Relaxed structures: Fd-3m LiGa(111) on P63/mmc Zr2InN(0001)

4 cells of LiGa(111) on 7 of Zr2InN(0001), with [1-10] along [5-4-10]; the film is strained by +0.1% and +0.1% in the plane and +0.2% along its normal. The learned potential PET-MAD placed the film on the substrate, for up to three pairs of terminations. DFT then relaxed up to 6 Å on each side of the interface, with the rest of the substrate held and the rest of the film rigid, and the same atoms of each slab alone.

The interface (32 Ga, 14 In, 32 Li, 14 N and 28 Zr atoms), relaxed in r2SCAN+rVV10:
120
Lattice="-1.6427 8.5357 0 -6.5708 -5.6905 0 0 0 40.96" pbc="T T F"
In -6.575 -3.805 6.58
In -4.933 -0.96 6.58
In -1.647 -0.96 6.58
In -6.575 1.886 6.58
In -3.29 1.886 6.58
In -4.933 4.731 6.58
In -1.647 4.731 6.58
Zr -6.573 -1.897 9.074
Zr -3.288 -1.897 9.074
Zr -4.931 0.948 9.074
Zr -1.645 0.948 9.074
Zr -6.573 3.793 9.074
Zr -3.288 3.794 9.074
Zr -1.645 6.639 9.074
N -4.928 -2.846 10.296
N -6.571 0 10.296
N -3.286 -0.001 10.296
N 0 0 10.296
N -4.928 2.845 10.296
N -1.643 2.845 10.296
N -3.286 5.69 10.296
Zr -6.571 -3.794 11.566
Zr -4.928 -0.948 11.566
Zr -1.643 -0.948 11.566
Zr -6.571 1.897 11.566
Zr -3.285 1.897 11.566
Zr -4.928 4.742 11.566
Zr -1.643 4.742 11.566
In -6.571 -1.897 14.035
In -3.285 -1.897 14.035
In -4.928 0.948 14.035
In -1.643 0.948 14.035
In -6.571 3.794 14.035
In -3.285 3.794 14.035
In -1.643 6.639 14.035
Zr -6.561 -3.798 16.509
Zr -4.921 -0.938 16.458
Zr -1.621 -0.925 16.51
Zr -6.579 1.919 16.517
Zr -3.266 1.911 16.509
Zr -4.924 4.738 16.505
Zr -1.648 4.762 16.503
N -4.899 -2.871 17.711
N -6.605 0.002 17.711
N -3.269 0.034 17.718
N -4.913 2.848 17.737
N -1.651 2.849 17.742
N -3.282 5.685 17.747
N -0.005 0 17.774
Zr -6.516 -1.923 18.902
Zr -3.296 -1.841 18.916
Zr -4.978 0.901 18.916
Zr -3.287 3.786 19.011
Zr -1.624 0.986 19.069
Zr -6.548 3.754 19.059
Zr -1.686 6.627 19.062
Ga -4.934 -0.972 21.17
Li -3.764 1.587 21.262
Li -1.103 4.504 21.262
Li -5.044 5.283 21.261
Ga -6.053 -3.338 21.426
Li -8.204 2.818 21.44
Ga -2.339 -0.697 21.492
Ga -6.418 1.182 21.464
Ga -3.277 3.826 21.928
Ga -1.706 1.85 22.759
Ga -5.708 3.317 22.793
Ga -2.428 6.138 22.765
Li -3.548 -2.502 23.547
Li -4.277 0.871 23.499
Li -6.994 -1.4 23.575
Li -8.189 2.838 23.808
Li -5.765 -3.408 24.522
Li -2.353 -0.491 24.529
Li -6.593 0.998 24.513
Li -3.298 3.76 24.476
Ga -4.912 -0.963 25.47
Ga -1.64 1.875 25.464
Ga -5.744 3.326 25.486
Ga -2.423 6.145 25.472
Ga -4.099 1.386 26.354
Ga -0.814 4.231 26.354
Ga -4.92 5.654 26.354
Ga -1.635 8.499 26.354
Li -5.742 -3.356 27.242
Li -2.456 -0.511 27.242
Li -6.563 0.912 27.242
Li -3.278 3.757 27.242
Li -4.92 -0.985 28.13
Li -1.635 1.86 28.13
Li -5.742 3.283 28.13
Li -2.456 6.128 28.13
Ga -4.099 1.386 29.018
Ga -0.814 4.231 29.018
Ga -4.92 5.654 29.018
Ga -1.635 8.499 29.018
Ga -5.744 -3.358 29.902
Ga -2.458 -0.513 29.902
Ga -6.565 0.91 29.902
Ga -3.28 3.755 29.902
Li -4.926 -0.987 30.78
Li -1.641 1.858 30.78
Li -5.747 3.281 30.78
Li -2.462 6.126 30.78
Li -4.102 1.384 31.734
Li -0.816 4.229 31.734
Li -4.923 5.652 31.734
Li -1.638 8.497 31.734
Ga -5.743 -3.359 32.712
Ga -2.458 -0.513 32.712
Ga -6.565 0.909 32.712
Ga -3.279 3.754 32.712
Ga -4.924 -0.987 33.425
Ga -1.638 1.858 33.425
Ga -5.745 3.281 33.425
Ga -2.46 6.126 33.425
Li -4.104 1.386 34.465
Li -0.819 4.231 34.465
Li -4.926 5.653 34.465
Li -1.64 8.499 34.465

The strained slab of Fd-3m LiGa(111) alone (32 Ga and 32 Li atoms), relaxed in r2SCAN+rVV10:
64
Lattice="-1.6427 8.5357 0 -6.5708 -5.6905 0 0 0 26.88" pbc="T T F"
Li -7.371 -1.432 6.509
Li -4.086 1.413 6.509
Li -8.192 2.836 6.509
Li -4.907 5.681 6.509
Ga -5.726 -3.321 7.622
Ga -2.44 -0.476 7.622
Ga -6.547 0.947 7.622
Ga -3.262 3.792 7.622
Ga -4.922 -1.001 8.345
Ga -1.637 1.845 8.345
Ga -5.743 3.267 8.345
Ga -2.458 6.112 8.345
Li -7.377 -1.448 9.324
Li -4.092 1.397 9.324
Li -8.198 2.819 9.324
Li -4.913 5.665 9.324
Li -5.726 -3.322 10.319
Li -2.441 -0.477 10.319
Li -6.548 0.945 10.319
Li -3.263 3.791 10.319
Ga -4.898 -0.931 11.209
Ga -1.613 1.915 11.209
Ga -5.72 3.337 11.209
Ga -2.434 6.183 11.209
Ga -7.373 -1.436 12.107
Ga -4.088 1.409 12.107
Ga -8.195 2.832 12.107
Ga -4.909 5.677 12.107
Li -5.731 -3.333 12.995
Li -2.445 -0.488 12.995
Li -6.552 0.935 12.995
Li -3.267 3.78 12.995
Li -4.909 -0.962 13.883
Li -1.624 1.883 13.883
Li -5.731 3.306 13.883
Li -2.445 6.151 13.883
Ga -7.373 -1.436 14.771
Ga -4.088 1.409 14.771
Ga -8.195 2.832 14.771
Ga -4.909 5.677 14.771
Ga -5.733 -3.335 15.656
Ga -2.447 -0.49 15.656
Ga -6.554 0.933 15.656
Ga -3.269 3.778 15.656
Li -4.915 -0.964 16.533
Li -1.63 1.881 16.533
Li -5.736 3.304 16.533
Li -2.451 6.149 16.533
Li -7.376 -1.438 17.487
Li -4.091 1.408 17.487
Li -8.197 2.83 17.487
Li -4.912 5.675 17.487
Ga -5.732 -3.335 18.466
Ga -2.447 -0.49 18.466
Ga -6.553 0.932 18.466
Ga -3.268 3.778 18.466
Ga -4.913 -0.964 19.178
Ga -1.627 1.881 19.178
Ga -5.734 3.304 19.178
Ga -2.449 6.149 19.178
Li -7.379 -1.436 20.218
Li -4.093 1.409 20.218
Li -8.2 2.831 20.218
Li -4.915 5.677 20.218

The interface (32 Ga, 14 In, 32 Li, 14 N and 28 Zr atoms), relaxed in r2SCAN+rVV10:
120
Lattice="-1.6427 8.5357 0 -6.5708 -5.6905 0 0 0 40.96" pbc="T T F"
Zr -6.562 -3.796 6.609
Zr -4.919 -0.951 6.609
Zr -1.633 -0.951 6.609
Zr -6.562 1.895 6.609
Zr -3.276 1.895 6.609
Zr -4.919 4.74 6.609
Zr -1.633 4.74 6.609
N -4.922 -2.846 7.906
N -6.565 -0.001 7.906
N -3.28 -0.001 7.906
N -8.208 2.844 7.906
N -4.922 2.844 7.906
N -1.637 2.844 7.906
N -3.279 5.69 7.906
Zr -6.566 -1.898 9.096
Zr -3.281 -1.898 9.096
Zr -4.924 0.948 9.096
Zr -1.638 0.948 9.096
Zr -6.566 3.793 9.096
Zr -3.281 3.793 9.096
Zr -1.638 6.638 9.096
In -6.571 -3.794 11.562
In -4.928 -0.948 11.562
In -1.643 -0.948 11.562
In -6.571 1.897 11.562
In -3.285 1.897 11.562
In -4.928 4.742 11.562
In -1.643 4.742 11.562
Zr -6.571 -1.897 14.03
Zr -3.285 -1.897 14.03
Zr -4.928 0.948 14.03
Zr -1.643 0.948 14.03
Zr -6.571 3.794 14.03
Zr -3.285 3.794 14.03
Zr -1.643 6.639 14.03
N -4.924 -2.846 15.25
N -6.589 0.003 15.28
N -3.251 0.007 15.262
N -8.198 2.824 15.282
N -4.922 2.837 15.265
N -1.639 2.862 15.261
N -3.257 5.711 15.289
Zr -6.555 -3.789 16.477
Zr -4.902 -0.936 16.455
Zr -3.265 1.904 16.534
Zr -4.918 4.762 16.476
Zr -1.626 -0.924 16.608
Zr -6.545 1.897 16.579
Zr -1.636 4.74 16.585
In -6.41 -1.85 18.897
In -6.596 3.813 18.946
In -3.318 -1.933 18.955
In -4.701 0.762 18.973
In -3.601 3.738 18.957
In -1.57 1.371 19.061
In -1.639 6.604 19.139
Li -1.969 4.222 20.903
Li -1.818 -0.485 20.957
Li -6.067 1.661 21.037
Li -5.029 -2.961 21.154
Ga -4.691 3.786 21.638
Ga -4.304 -0.381 21.686
Ga -1.008 2.015 21.827
Ga -1.713 6.533 22.001
Ga -6.626 -1.139 22.633
Ga -7.467 3.204 22.711
Ga -4.226 6.075 22.654
Ga -3.408 1.778 22.775
Li -2.494 4.174 23.544
Li -1.751 -0.143 23.58
Li -5.901 1.285 23.619
Li -5.018 -2.982 23.691
Li -4.205 -0.57 24.417
Li -4.984 3.662 24.378
Li -0.95 2.229 24.494
Li -1.759 6.537 24.62
Ga -6.66 -1.069 25.384
Ga -3.4 1.796 25.427
Ga -7.455 3.235 25.404
Ga -4.228 6.067 25.39
Ga -5.035 -2.974 26.307
Ga -1.75 -0.129 26.307
Ga -5.857 1.294 26.307
Ga -2.571 4.139 26.307
Li -4.214 -0.603 27.195
Li -0.929 2.242 27.195
Li -5.035 3.665 27.195
Li -1.75 6.51 27.195
Li -6.678 -1.077 28.082
Li -3.393 1.768 28.082
Li -7.499 3.191 28.082
Li -4.214 6.036 28.082
Ga -5.035 -2.974 28.97
Ga -1.75 -0.129 28.97
Ga -5.857 1.294 28.97
Ga -2.571 4.139 28.97
Ga -4.216 -0.605 29.855
Ga -0.931 2.24 29.855
Ga -5.037 3.663 29.855
Ga -1.752 6.508 29.855
Li -6.684 -1.079 30.733
Li -3.398 1.766 30.733
Li -7.505 3.189 30.733
Li -4.22 6.034 30.733
Li -5.038 -2.975 31.687
Li -1.753 -0.13 31.687
Li -5.86 1.292 31.687
Li -2.574 4.138 31.687
Ga -4.216 -0.605 32.665
Ga -0.93 2.24 32.665
Ga -5.037 3.662 32.665
Ga -1.752 6.508 32.665
Ga -6.681 -1.079 33.377
Ga -3.396 1.766 33.377
Ga -7.503 3.189 33.377
Ga -4.218 6.034 33.377
Li -5.041 -2.974 34.418
Li -1.756 -0.129 34.418
Li -5.862 1.294 34.418
Li -2.577 4.139 34.418
